Relaxed point defects in RaSbO2Cl (Cmcm)

Each is one defect in a periodic cell, named by the atoms that it adds and removes. Nearby atoms may have rearranged, and its site needn't be the most stable one. Unless it was free, the lattice is the bulk crystal's, which may come from another functional.

One O vacancy (Cl12O23Ra12Sb12), relaxed in r2SCAN+rVV10:
59
Lattice="0 0 11.1243 8.9453 6.6012 -5.5622 -17.8905 0 0" pbc="T T T"
Sb -6 5.793 -4.254
Sb 0.013 5.717 -4.173
Sb 6 5.721 -4.168
O -1.267 6.593 -2.783
O 4.707 6.586 -2.781
Cl -5.97 3.315 -1.392
Cl -0.013 3.34 -1.383
Cl -11.906 3.359 -1.387
Ra -8.94 4.887 -1.402
Ra -3.016 4.894 -1.416
Ra 2.983 4.869 -1.391
O -13.508 0 0
O -10.195 0 0
O -7.656 0 0
O -4.205 0 0
O -1.655 0 0
Ra -11.916 1.727 1.386
Ra -5.948 1.715 1.391
Ra -0.017 1.776 1.416
Cl -8.938 3.266 1.385
Cl -2.969 3.28 1.378
Cl 2.98 3.26 1.39
Sb -5.988 5.708 1.395
Sb -0.007 5.724 1.39
Sb 5.955 5.716 1.387
O -13.692 0.012 2.762
O -7.672 0.005 2.783
O -1.699 0.033 2.778
O -16.235 0.055 2.774
O -7.29 6.547 2.788
O -4.746 6.59 2.8
O 1.274 6.596 2.78
O 7.246 6.568 2.784
Ra -8.962 4.825 4.146
Sb -14.933 0.893 4.167
Sb -8.952 0.877 4.172
Sb -2.99 0.885 4.176
Cl -11.914 3.321 4.185
Cl -5.965 3.341 4.172
Cl 0.007 3.335 4.177
Ra -2.971 4.874 4.176
Ra 2.998 4.886 4.171
O -16.195 0 5.562
O -13.658 0 5.562
O -10.224 0 5.562
O -7.681 0 5.562
O -4.262 0 5.562
O -1.722 0 5.562
Cl -2.961 3.242 6.95
Cl -8.959 3.261 6.946
Ra -11.961 1.707 6.978
Ra -5.962 1.732 6.953
Ra 0.006 1.714 6.964
Cl 2.975 3.286 6.954
O -10.213 0.008 8.345
O -4.238 0.015 8.344
Sb -8.932 0.884 9.735
Sb -2.946 0.88 9.73
Sb -14.946 0.809 9.816
